Relaxed point defects in SbTe2F6 (P-1)

Each is one defect in a periodic cell, named by the atoms that it adds and removes. Nearby atoms may have rearranged, and its site needn't be the most stable one. Unless it was free, the lattice is the bulk crystal's, which may come from another functional.

Te in place of one F atom (F35Sb6Te13, charge +1), loosely relaxed in r2SCAN+rVV10:
54
Lattice="-0.1787 5.6381 -7.9338 7.0544 7.8384 0.0505 9.0361 -7.78 0.03" pbc="T T T"
F 8.198 8.002 -7.613
F 4.712 4.306 -7.455
F 2.403 8.095 -7.46
F 6.468 11.864 -7.5
F 6.321 0.134 -7.404
F 9.944 4.224 -7.443
F 5.906 9.15 -7.045
Sb 6.569 7.369 -6.889
F 4.19 1.483 -6.698
Sb 9.875 -0.442 -6.65
F 9.097 1.281 -6.569
F 7.322 5.639 -6.639
F 1.712 5.651 -6.621
Sb 11.733 7.508 -6.398
F 4.936 6.798 -6.118
Te 12.11 4.698 -5.91
F 8.37 -1.195 -5.778
Te 1.659 2.822 -5.624
F 9.982 7.284 -5.578
Te 6.853 3.007 -5.351
Te 12.802 1.76 -5.334
F 7.155 7.847 -5.13
F 10.677 -0.07 -4.93
F 5.466 0.32 -4.763
Te 14.455 3.933 -4.646
Te 3.442 4.533 -4.531
Te 8.759 4.683 -4.441
Te 7.474 1.202 -3.436
Te 1.859 1.253 -3.437
F 5.157 5.981 -3.066
F 8.63 -2.056 -2.956
F 10.348 6.224 -2.912
Te 12.107 1.413 -2.717
Te 3.661 2.907 -2.362
Te 9.333 2.953 -2.37
F 5.702 -0.985 -2.094
F 7.41 6.96 -2.077
F 11.053 -1.279 -2.037
Te 14.1 3.044 -1.936
F 6.758 4.409 -1.645
F 8.841 0.049 -1.354
F 11.635 4.53 -1.372
F 9.967 -3.575 -1.252
Sb 5.926 6.084 -1.309
Sb 9.409 -1.766 -1.234
Sb 4.103 -1.479 -1.227
F 3.449 0.305 -1.155
F 14.009 -0.078 -1.019
F 6.098 1.321 -0.671
F 4.409 5.141 -0.648
F 9.357 -6.414 -0.431
F 7.791 -2.286 -0.399
F 9.534 5.737 -0.413
F 11.154 1.47 -0.226

F in place of one Te atom (F37Sb6Te11, charge +1), loosely relaxed in r2SCAN+rVV10:
54
Lattice="-0.1787 5.6381 -7.9338 7.0544 7.8384 0.0505 9.0361 -7.78 0.03" pbc="T T T"
F 2.654 8.094 -7.555
F 10.058 4.262 -7.517
F 6.392 0.059 -7.431
F 4.616 4.201 -7.449
F 7.907 8.114 -7.417
F 6.033 12.159 -7.42
F 4.155 1.262 -6.669
F 9.344 1.367 -6.676
F 7.066 5.669 -6.72
Sb 6.298 7.42 -6.691
Sb 10.181 -0.326 -6.579
Sb 11.813 7.3 -6.597
F 1.928 5.719 -6.49
F 5.66 9.191 -6.459
F 12.524 5.557 -6.387
F 4.742 6.731 -5.868
F 10.177 6.796 -5.789
Te 1.519 2.729 -5.675
F 8.688 -0.998 -5.617
Te 6.775 2.92 -5.544
F 5.48 -0.144 -4.906
F 11.016 0.181 -4.935
F 7.063 7.598 -4.926
Te 3.443 4.293 -4.592
F 12.913 2.833 -4.535
Te 8.656 4.594 -4.54
Te 14.239 4.488 -4.044
Te 7.301 1.225 -3.515
Te 1.632 1.185 -3.446
Te 12.97 1.204 -3.185
F 8.578 -1.997 -3.053
F 5.022 5.789 -3.005
F 10.499 5.885 -2.99
Te 9.213 2.88 -2.536
Te 3.598 2.756 -2.382
F 10.947 -1.026 -2.27
Te 7.81 -5.075 -2.11
F 5.732 -0.976 -2.027
F 7.126 6.955 -1.971
F 10.11 -3.419 -1.5
F 13.693 0.02 -1.387
F 8.688 0.068 -1.356
Sb 4.151 -1.689 -1.275
Sb 9.481 -1.645 -1.264
F 3.337 0.033 -1.287
F 6.499 4.393 -1.286
F 11.942 4.404 -1.348
Sb 5.645 6.067 -1.211
F 13.075 -2.45 -0.555
F 7.891 -2.378 -0.549
F 5.754 1.573 -0.483
F 9.595 5.417 -0.527
F 11.302 1.314 -0.388
F 9.567 -6.452 -0.307

F in place of one Te atom (F37Sb6Te11, charge -1), loosely relaxed in r2SCAN+rVV10:
54
Lattice="-0.1787 5.6381 -7.9338 7.0544 7.8384 0.0505 9.0361 -7.78 0.03" pbc="T T T"
F 6.438 11.905 -7.46
F 9.905 4.116 -7.41
F 4.666 4.325 -7.365
F 8.015 8.027 -7.39
F 6.221 0.439 -7.336
F 2.578 7.973 -7.308
Sb 9.964 -0.498 -6.682
F 1.667 5.52 -6.718
F 7.124 5.632 -6.624
Sb 6.395 7.4 -6.635
F 9.292 1.262 -6.509
F 3.961 1.492 -6.454
F 12.447 5.837 -6.496
Sb 11.7 7.562 -6.508
F 5.793 9.185 -6.499
F 8.31 -1.161 -6.022
F 4.807 6.777 -5.819
F 13.198 3.412 -5.701
F 10.132 6.921 -5.66
Te 1.366 2.948 -5.421
Te 6.847 2.946 -5.438
F 10.536 -0.435 -4.857
F 7.143 7.605 -4.883
F 5.412 0.036 -4.817
Te 14.318 4.453 -4.577
Te 8.786 4.58 -4.486
Te 3.402 4.467 -4.409
Te 11.943 1.489 -3.591
Te 1.78 1.207 -3.405
Te 7.421 1.195 -3.436
F 5.417 5.71 -3.104
F 8.661 -2.06 -2.981
F 10.545 5.903 -2.88
Te 13.991 2.717 -2.467
Te 9.433 2.821 -2.474
Te 3.653 2.816 -2.275
F 11.031 -1.317 -2.006
F 5.735 -0.938 -1.968
F 7.62 6.709 -2.002
F 6.787 4.265 -1.37
F 9.918 -3.64 -1.301
F 14.247 -0.07 -1.296
F 8.788 -0.02 -1.32
Sb 6.011 6.001 -1.297
Sb 9.407 -1.824 -1.203
Sb 4.168 -1.622 -1.164
F 3.357 0.097 -1.209
F 11.943 4.462 -1.169
F 4.395 5.221 -0.714
F 9.522 -6.354 -0.514
F 7.739 -2.372 -0.494
F 5.837 1.504 -0.417
F 9.637 5.466 -0.401
F 11.108 1.654 -0.277
